Relaxed structures: amorphous Y86Zr14 oxynitride with 29% N

A learned potential made each cell by melting and quenching, and DFT then relaxed it at 0 K.

A cell of the glass, with its volume free (N17O42Y37Zr6), relaxed in r2SCAN+rVV10:
102
Lattice="11.5198 0 0 0 11.5198 0 0 0 11.5198" pbc="T T T"
N 7.164 4.115 0.012
N 5.953 9.538 0.024
O 7.848 0.375 0.2
Y 10.212 0.468 0.193
O 4.556 6.521 0.816
Y 2.351 6.707 0.788
O 9.417 9.85 1.078
O 0.409 10.935 1.207
O 0.471 8.037 1.437
N 3.512 11.245 1.442
Y 11.138 3.74 1.481
O 9.62 5.564 1.637
Zr 2.232 9.685 1.562
O 1.649 2.812 1.663
Y 8.215 7.774 1.909
Y 4.719 1.813 2.057
N 9.828 2.079 2.09
Y 7.805 4.241 2.191
Y 5.293 9.788 2.256
Y 7.949 0.377 2.5
O 1.78 5.614 2.528
N 3.498 8.415 2.64
N 4.427 4.113 2.657
Zr 10.795 9.793 2.703
Y 1.241 0.874 2.782
O 6.86 2.33 2.822
O 7.373 9.641 2.904
O 6.968 6.256 2.974
Y 11.255 6.587 3.021
Y 4.79 6.348 3.07
O 5.606 0.161 3.332
Zr 2.54 3.872 3.318
N 9.701 8.188 3.528
O 3.103 1.77 3.653
O 11.247 4.36 3.729
N 1.223 10.206 3.696
N 9.712 11.073 3.917
O 8.314 4.214 4.409
Y 9.977 2.594 4.456
O 0.402 1.456 4.715
Y 2.578 8.431 4.702
Zr 8.562 9.493 4.786
Y 6.476 3.087 4.937
O 0.673 7.305 4.873
Y 4.066 0.27 4.956
O 3.798 6.623 4.989
O 7.043 8.215 5.209
O 2.235 4.04 5.381
Y 7.785 6.182 5.405
Y 0.079 10.931 5.64
Y 0.145 5.344 5.801
O 4.165 9.759 5.808
O 5.298 1.642 6.123
O 5.897 4.787 6.117
O 8.12 2.161 6.224
O 9.798 6.527 6.441
O 9.969 9.445 6.394
O 7.45 10.765 6.435
O 10.85 3.451 6.459
Y 1.279 2.382 6.604
O 2.789 0.769 6.731
Y 3.47 5.382 6.657
Y 6.17 8.919 7.122
Y 0.21 7.941 7.296
Zr 6.767 0.938 7.364
N 1.569 6.113 7.372
N 1.169 9.892 7.394
O 10.957 0.834 7.454
O 6.997 6.89 7.483
Y 3.269 10.224 7.788
Y 9.447 2.839 7.941
Y 9.268 10.74 8.023
Y 3.984 1.864 8.347
Y 6.485 4.88 8.308
Y 8.936 7.113 8.437
O 6.072 2.697 8.541
O 4.508 8.619 8.525
O 5.329 11.471 8.506
N 2.179 3.156 8.598
O 8.249 1.114 8.832
N 8.655 4.774 8.752
O 7.752 9.304 8.821
Y 0.618 11.487 9.095
Y 0.972 5.224 9.349
N 11.08 7.104 9.367
O 2.77 0.224 9.556
O 4.993 5.729 9.604
N 10.296 10.453 9.956
Y 4.823 7.816 10.469
Y 6.934 2.121 10.578
O 0.246 1.495 10.66
Y 2.095 2.582 10.865
O 11.069 4.279 10.874
Y 9.122 5.321 10.884
Zr 7.886 9.684 10.855
Y 4.4 11.239 10.876
Y 10.838 8.54 10.999
O 2.453 4.905 11.064
N 8.603 7.706 11.065
N 4.628 2.063 11.169
O 2.811 8.707 11.264
Y 4.868 4.554 11.444

A cell of the glass, with its volume free (N17O42Y37Zr6), relaxed in r2SCAN+rVV10:
102
Lattice="11.5391 0 0 0 11.5391 0 0 0 11.5391" pbc="T T T"
O 11.011 8.982 0.246
O 7.377 4.356 0.409
Y 3.867 11.174 0.432
Y 1.045 1.856 0.453
O 10.561 3.44 0.671
O 9.803 6.046 0.83
O 6.526 7.259 0.928
O 1.946 4.059 1.24
Y 2.338 7.577 1.224
O 8.215 10.136 1.213
Zr 0.156 4.998 1.424
Y 10.232 11.106 1.606
O 5.919 1.639 2.023
Y 3.88 3.245 2.012
Y 7.693 5.678 2.029
N 2.832 1.244 2.102
Y 10.327 7.893 2.095
O 5.094 10.397 2.13
O 11.433 1.267 2.243
Zr 7.03 11.317 2.377
O 0.593 6.709 2.645
Y 9.877 2.754 2.724
Y 5.673 8.349 2.801
N 8.546 1.039 2.896
O 5.626 4.603 2.878
O 8.507 7.42 3.1
N 3.598 7.539 3.06
O 10.651 9.714 3.204
O 0.024 4.06 3.319
O 8.481 4.334 3.704
Y 4.133 0.258 3.761
Y 1.237 2.015 3.811
Y 6.711 2.824 3.864
N 7.059 10.633 4.277
O 2.661 3.983 4.419
Y 4.46 5.748 4.395
O 4.814 2.149 4.493
Y 0.963 5.546 4.695
Zr 2.734 8.606 4.706
N 6.082 7.254 4.827
Zr 8.71 0.436 4.98
N 10.678 1.536 4.969
Y 8.188 6.499 5.026
O 2.477 0.882 5.226
O 10.679 6.819 5.242
Y 10.585 9.013 5.219
N 4.163 9.909 5.165
N 7.801 2.059 5.843
N 1.142 9.628 5.797
N 2.703 6.869 5.879
Y 6.253 9.258 5.931
Y 9.743 3.21 6.088
Y 3.538 2.667 6.211
O 9.627 10.656 6.325
O 5.193 4.393 6.367
O 0.089 4.527 6.501
Y 0.122 0.295 6.699
N 8.406 8.069 6.722
O 8.465 5.043 6.804
Y 3.36 11.026 7.026
Y 10.333 6.148 7.37
Y 6.581 3.066 7.523
Y 3.836 5.812 7.564
Y 1.463 8.194 7.564
N 4.948 1.349 7.747
O 1.867 1.426 7.724
O 10.445 2.074 7.911
O 5.129 9.846 7.861
O 2.934 3.964 8.177
Y 7.283 6.536 8.186
Zr 9.283 9.231 8.224
Y 0.686 3.329 8.306
N 11.027 8.013 8.402
O 10.968 10.782 8.614
O 2.421 9.76 8.686
O 2.465 6.763 8.958
O 5.277 6.799 8.973
Zr 5.981 11.235 9.105
O 7.057 4.592 9.231
O 10.671 5.043 9.287
N 7.983 10.615 9.298
Y 9.583 0.714 9.517
Y 3.475 2.014 9.554
N 8.531 7.609 9.658
Y 3.888 8.407 9.826
O 8.177 2.209 10.21
O 1.447 3.126 10.262
Y 0.85 10.349 10.3
Y 10.698 7.129 10.425
Y 9.039 4.167 10.547
N 5.137 0.818 10.581
Y 2.539 5.009 10.59
O 5.455 9.706 10.607
O 2.227 0.485 10.727
Y 5.716 5.603 10.957
Y 7.425 8.949 11.077
O 10.971 0.37 11.203
N 4.457 3.718 11.175
O 3.8 6.703 11.418
Y 6.343 2.385 11.481
O 0.944 6.249 11.518
O 2.59 9.335 11.521

A cell of the glass, with its volume free (N17O42Y37Zr6), relaxed in r2SCAN+rVV10:
102
Lattice="11.5068 0 0 0 11.5068 0 0 0 11.5068" pbc="T T T"
Y 0.266 6.841 0.25
Y 3.15 4.94 0.42
Y 6.044 7.977 0.384
Y 4.112 1.24 0.5
N 10.977 2.212 0.642
O 7.572 2.759 0.574
O 4.408 3.301 1.034
N 2.233 0.345 1.201
Zr 10.643 0.289 1.239
Y 6.365 4.461 1.208
O 9.421 4.95 1.192
O 5.803 0.292 1.321
O 1.148 5.109 1.26
Y 2.56 9.414 1.295
O 8.666 0.013 1.387
O 10.338 7.965 1.419
O 7.792 8.79 1.437
O 4.56 8.818 1.805
O 6.587 6.476 2.025
O 1.482 7.738 2.229
Y 11.077 3.801 2.292
O 3.73 5.504 2.538
Y 8.824 6.659 2.504
Y 7.659 1.79 2.63
O 11.429 10.81 2.825
N 6.36 3.52 3.154
Y 8.174 9.989 3.233
Y 5.037 10.748 3.188
Y 4.125 3.29 3.291
Y 1.852 0.505 3.438
O 9.64 2.43 3.446
Y 11.38 8.691 3.361
Y 1.769 5.938 3.464
Y 4.996 7.161 3.455
O 1.641 3.506 3.583
O 11.025 5.767 3.569
O 2.794 10.031 3.551
O 6.938 0.188 3.936
N 3.905 1.168 4.008
O 9.287 8.318 4.195
N 6.225 9 4.255
O 8.339 5.808 4.556
O 9.434 11.001 4.999
Y 6.949 4.163 5.11
O 3.068 6.917 5.233
O 5.801 6.071 5.293
Y 9.971 1.59 5.406
O 3.869 3.857 5.392
N 0.685 8.539 5.44
O 0.68 1.502 5.501
Y 7.386 7.663 5.548
Zr 1.886 3.243 5.643
Y 10.204 5.332 5.564
Y 2.767 9.177 5.563
Y 4.519 1.347 6.144
O 6.61 2.07 6.09
O 9.01 3.608 6.228
Y 7.335 11.223 6.151
Y 10.195 9.334 6.32
N 0.827 4.72 6.461
O 2.958 11.136 6.596
Y 4.252 5.631 6.743
Y 1.155 7.008 7.027
N 8.097 9.154 7.025
O 10.39 6.943 7.084
O 8.898 0.941 7.243
Y 1.282 0.624 7.537
N 2.774 2.459 7.513
N 5.55 11.035 7.565
Y 7.742 2.818 7.913
O 11.291 10.436 7.984
N 5.517 4.011 8.109
O 5.326 7.162 8.071
N 2.55 8.697 8.077
O 2.593 5.819 8.549
Zr 3.814 10.41 8.516
Y 6.786 9.183 8.745
Y 1.04 4.052 8.755
O 0.04 1.981 8.944
Zr 4.144 2.861 9.022
Y 9.8 0.259 9.096
Y 9.55 6.577 9.078
O 8.343 4.675 9.192
Y 6.367 5.774 9.363
N 2.222 11.294 9.517
Zr 3.496 7.469 9.58
Zr 0.884 9.577 9.693
O 8.543 1.901 9.773
O 11.098 5.181 10.003
O 10.811 8.109 10.008
O 4.771 9.178 10.005
O 8.081 10.597 10.01
O 5.173 1.449 10.071
N 7.735 7.572 10.164
O 2.555 3.262 10.367
Y 1.175 1.347 10.851
Y 9.476 3.574 10.921
N 4.806 6.137 10.931
N 1.994 8.144 10.888
N 11.106 10.847 10.963
Y 7.147 0.781 11.063
Y 9.19 9.105 11.302

A cell of the glass, with its volume free (N17O42Y37Zr6), relaxed in r2SCAN+rVV10:
102
Lattice="11.4872 0 0 0 11.4872 0 0 0 11.4872" pbc="T T T"
O 0.161 1.683 0.015
N 8.464 1.184 0.05
N 10.166 6.905 0.14
O 3.776 6.888 0.303
Y 5.598 8.278 0.384
N 1.601 9.063 0.394
O 7.376 9.645 0.354
Y 4.798 2.677 0.902
Y 6.492 0.018 0.977
Y 10.988 8.757 1.124
Zr 8.136 2.994 1.254
O 7.111 7.033 1.349
Y 2.638 10.93 1.32
Zr 10.123 0.343 1.436
Y 3.059 5.204 1.539
N 0.851 4.685 1.752
O 4.87 10.01 1.76
O 3.006 1.612 2.031
Y 0.802 2.403 2.066
N 0.526 0.049 2.308
N 6.62 1.781 2.331
Y 10.303 5.949 2.396
O 4.916 4.283 2.471
O 9.783 2.006 2.715
N 8.555 4.51 2.667
N 9.29 10.464 2.766
Y 7.698 8.826 2.908
Y 6.821 5.791 3.128
Y 2.145 7.983 3.157
N 0.013 8.039 3.265
O 2.651 10.186 3.491
O 2.919 6 3.639
O 5.586 7.615 3.697
O 8.681 7.182 3.774
Y 8.069 0.488 4.007
Y 5.725 2.935 4.045
Y 4.712 9.518 4.094
Y 11.3 10.211 4.073
Y 2.448 0.818 4.268
O 1.118 2.53 4.283
Y 9.561 3.576 4.449
O 11.03 5.271 4.361
N 6.627 10.368 4.545
Y 1.566 4.58 4.683
O 4.128 1.95 5.134
O 7.663 2.481 5.122
O 6.033 4.833 5.208
O 3.023 8.175 5.248
Y 4.435 6.393 5.412
Y 10.267 7.114 5.374
N 1.083 11.389 5.905
O 8.954 5.242 6.043
O 10.775 9.124 5.986
N 8.559 0.017 6.161
O 3.297 4.804 6.44
O 10.189 2.463 6.502
O 0.816 4.11 6.634
Y 2.25 9.573 6.728
Zr 6.523 10.75 6.721
Zr 8.296 1.83 6.985
Y 0.883 1.947 6.992
O 5.885 7.055 6.98
Y 4.431 2.939 7.062
N 4.49 10.036 7.181
Y 10.387 10.842 7.219
Y 7.222 5.386 7.334
O 11.441 6.543 7.368
O 6.155 1.264 7.582
Y 10.317 4.528 7.639
Y 1.8 5.458 8.108
O 2.992 1.839 8.23
N 7.045 9.644 8.372
O 8.464 3.41 8.457
O 5.708 4.061 8.47
Zr 5.477 8.36 8.461
O 0.085 0.798 8.712
O 8.736 0.8 8.815
O 8.936 6.131 8.865
O 3.614 6.749 8.866
O 1.774 9.311 8.867
O 10.268 9.604 8.993
Y 10.613 7.503 9.188
Y 4.196 11.369 9.2
N 0.387 3.768 9.28
Y 6.877 2.39 9.718
O 1.091 6.644 9.946
Y 10.109 2.192 10.003
O 6.282 7.016 10.043
Y 8.477 10.459 10.049
Y 4.849 5.279 10.132
O 4.396 9.255 10.13
Y 0.632 10.724 10.139
Y 1.969 2.382 10.185
Zr 2.577 8.017 10.357
O 2.575 0.227 10.638
O 5.426 0.976 10.768
Y 8.138 5.893 11.049
N 3.357 3.875 11.132
Y 0.049 5.033 11.163
N 6.638 3.898 11.397
O 9.558 3.992 11.364
O 10.344 10.445 11.399

A cell of the glass, with its volume free (N17O42Y37Zr6), relaxed in r2SCAN+rVV10:
102
Lattice="11.5768 0 0 0 11.5768 0 0 0 11.5768" pbc="T T T"
O 3.989 5.485 0.063
N 1.572 1.386 0.419
O 3.293 8.006 0.534
Zr 11.004 5.206 0.622
O 6.071 8.007 0.749
N 3.605 11.04 0.78
Y 8.57 2.932 1.009
O 4.217 2.468 1.073
O 10.875 2.949 1.112
Y 11.1 0.39 1.237
N 8.863 0.658 1.215
Y 2.531 3.887 1.207
Y 7.498 9.648 1.269
O 6.527 5.185 1.415
N 11.44 9.546 1.49
Y 2.088 9.43 1.672
Y 4.475 6.869 2
Zr 2.942 0.879 2.112
O 9.606 5.029 2.08
O 0.879 5.356 2.119
Y 5.457 3.422 2.606
N 8.628 8.384 2.705
Y 7.902 6.304 2.781
O 7.523 2.661 2.886
O 1.675 2.532 2.968
N 3.738 4.955 3.224
O 2.897 8.053 3.231
Y 11.38 3.664 3.294
Zr 10.41 9.101 3.251
O 6.899 10.789 3.326
Y 8.625 0.63 3.435
O 10.627 11.322 3.404
O 2.134 10.923 3.457
N 4.335 1.519 3.593
O 5.879 7.421 3.63
Y 1.681 6.326 4.017
O 11.529 7.802 4.362
Zr 5.584 0.391 4.633
O 10.014 2.65 4.621
Y 2.917 3.098 4.733
Y 7.178 8.913 4.726
Y 7.966 3.498 4.922
N 7.683 5.69 4.912
O 5.561 3.614 5
Y 5.155 5.839 4.966
Y 0.508 11.507 5.003
Y 3.102 9.196 5.135
O 7.392 1.15 5.234
N 1.012 4.451 5.196
O 9.329 9.559 5.16
O 5.126 10.116 5.326
O 3.22 6.924 5.805
O 1.598 1.575 5.876
O 1.112 9.795 6.214
O 10.526 0.65 6.546
Y 11.361 2.859 6.513
Y 10.67 8.403 6.463
O 4.945 1.019 6.637
O 6.652 8.043 6.776
Y 8.426 0.951 7.127
Y 5.526 3.242 7.103
O 3.29 3.486 7.126
Y 7.621 5.981 7.124
N 7.8 3.319 7.198
O 5.465 5.451 7.207
Y 1.832 5.291 7.281
O 3.619 9.335 7.411
O 0.421 6.989 7.58
Y 2.871 1.417 7.685
Y 4.682 7.429 7.782
Y 5.292 10.731 7.816
O 9.163 7.401 7.867
N 0.079 4.177 8.278
Y 1.659 8.781 8.295
N 7.573 10.771 8.308
O 11.014 9.35 8.519
Y 11.075 11.5 8.569
O 2.825 6.793 8.833
Zr 7.764 8.805 8.879
N 1.221 1.131 9.037
Y 10.572 5.999 8.992
O 9.561 1.574 9.052
N 4.085 0.275 9.424
Y 8.352 3.466 9.369
O 7.657 5.594 9.476
N 5.877 8.248 9.479
Y 0.203 2.748 10.27
N 1.705 9.534 10.415
Y 8.389 0.194 10.574
Zr 2.263 11.568 10.584
O 9.955 4.342 10.668
O 8.637 9.242 10.724
O 10.665 11.342 10.741
N 7.198 2.291 10.807
Y 2.242 6.604 10.855
O 11.365 6.841 10.932
Y 10.967 9.133 10.929
Y 6.153 6.153 10.982
Y 4.708 9.409 11.084
Y 5.264 1.161 11.195
O 1.219 4.545 11.157
O 6.388 10.894 11.381

A cell of the glass, with its volume free (N17O39Y35Zr6), relaxed in r2SCAN+rVV10:
97
Lattice="11.4258 0 0 0 11.4258 0 0 0 11.4258" pbc="T T T"
O 10.938 9.186 -0.001
Y 10.896 11.358 0.016
N 2.233 5.905 0.092
N 4.13 0.156 0.525
O 1.28 1.027 0.581
O 10.632 6.645 0.598
N 10.843 3.886 0.717
Y 6.278 6.97 0.965
Y 5.623 1.663 1.053
O 2.123 8.939 1.095
Zr 3.35 4.547 1.26
O 9.777 1.258 1.433
Y 9.294 5.267 1.686
O 7.838 3.399 1.827
Y 0.049 8.328 1.947
N 4.653 5.849 1.989
Y 7.723 9.935 2.002
N 5.618 8.901 2.059
Y 2.367 11.043 2.079
Y 0.396 2.405 2.181
O 6.967 0.547 2.325
O 4.564 3.056 2.421
Y 3.365 7.7 2.486
O 0.112 10.446 2.593
O 7.499 6.167 2.729
O 1.89 4.161 2.853
O 9.389 8.515 2.93
Zr 8.488 1.746 3.069
Y 6.202 4.396 3.131
O 1.412 7.358 3.537
O 1.927 1.399 3.572
O 10.325 2.695 3.728
O 10.142 5.472 3.771
N 2.958 10.053 3.963
O 8.786 0.097 4.288
Y 3.35 3.092 4.258
Y 5.012 9.592 4.34
Y 10.282 10.073 4.373
Y 0.814 5.46 4.487
Y 8.626 6.821 4.492
N 7.723 2.696 4.784
O 4.063 7.626 4.764
N 5.223 4.321 5.087
Y 2.046 0.161 5.406
Zr 9.638 3.614 5.403
Y 2.034 8.508 5.543
O 8.912 8.575 5.655
O 2.501 4.623 5.819
O 6.347 10.731 5.765
O 3.592 1.659 5.942
O 8.196 5.146 6.043
O 0.268 7.159 6.057
N 0.345 10.127 6.137
Zr 8.119 0.904 6.228
Y 4.342 6.035 6.284
Zr 6.627 3.749 6.38
O 11.249 4.425 6.431
N 9.755 2.062 6.73
O 3.512 10.085 6.676
Y 7.332 9.241 7.113
Y 4.962 0.362 7.195
O 5.873 7.558 7.222
Y 10.398 8.528 7.264
N 6.647 1.862 7.44
Y 2.738 3.023 7.509
O 1.137 1.675 7.587
N 8.902 10.781 7.558
Y 0.792 5.964 7.827
Y 11.001 0.139 7.91
N 2.862 6.987 7.939
N 5.475 4.734 8.114
Y 4.242 8.726 8.257
Y 10.915 3.062 8.369
O 8.515 7.843 8.488
O 5.945 10.295 8.727
O 3.902 1.611 8.807
Y 6.871 6.409 8.916
O 1.738 4.296 9.044
O 11.354 7.651 9.08
O 10.541 4.964 9.319
Y 5.635 2.829 9.395
Y 7.856 0.028 9.582
Y 3.622 5.646 9.718
O 0.82 10.743 9.651
N 9.985 1.29 9.792
O 3.355 9.748 9.944
O 5.248 7.305 10.218
Y 2.674 0.48 10.268
Y 1.433 8.712 10.342
Y 9.333 7.951 10.554
N 7.005 1.776 10.711
O 4.343 3.81 11.013
Zr 0.285 5.227 10.981
O 7.931 6.212 11.076
N 7.797 9.705 11.244
Y 5.225 9.823 11.205
Y 9.01 2.631 11.279
